Relaxed structures from a DFT study of gaseous SeCl(OMe); name: chloro(methoxo)selenium

They can include metastable forms and fragments. An ion may have rearranged or come apart. Learned potentials proposed many of the starting structures.

The neutral form of SeCl(OMe) (1 C, 1 Cl, 3 H, 1 O and 1 Se atoms, singlet), relaxed in ωB97X-D3(BJ):
7
pbc="F F F"
Se 0.658 -1.495 -0.978
Cl 0.373 -2.528 0.898
C -0.179 0.854 0.06
O -0.54 -0.216 -0.818
H -0.121 0.494 1.091
H 0.78 1.292 -0.23
H -0.971 1.599 -0.023

The cation of SeCl(OMe) (1 C, 1 Cl, 3 H, 1 O and 1 Se atoms, charge +1, doublet), relaxed in ωB97X-D3(BJ):
7
pbc="F F F"
Se 0.189 -1.559 -1.265
Cl 1.313 -2.008 0.419
C -0.278 0.758 0.255
O -0.492 -0.041 -0.955
H -0.636 0.199 1.12
H 0.781 1 0.339
H -0.876 1.65 0.087

The anion of SeCl(OMe) (1 C, 1 Cl, 3 H, 1 O and 1 Se atoms, charge -1, doublet), relaxed in ωB97X-D3(BJ):
7
pbc="F F F"
Se 1.375 0.9 0.119
Cl 3.215 1.63 1.848
C -0.958 -0.517 -0.367
O 0.239 -0.106 -0.976
H -1.6 -0.973 -1.133
H -1.495 0.327 0.087
H -0.778 -1.261 0.421
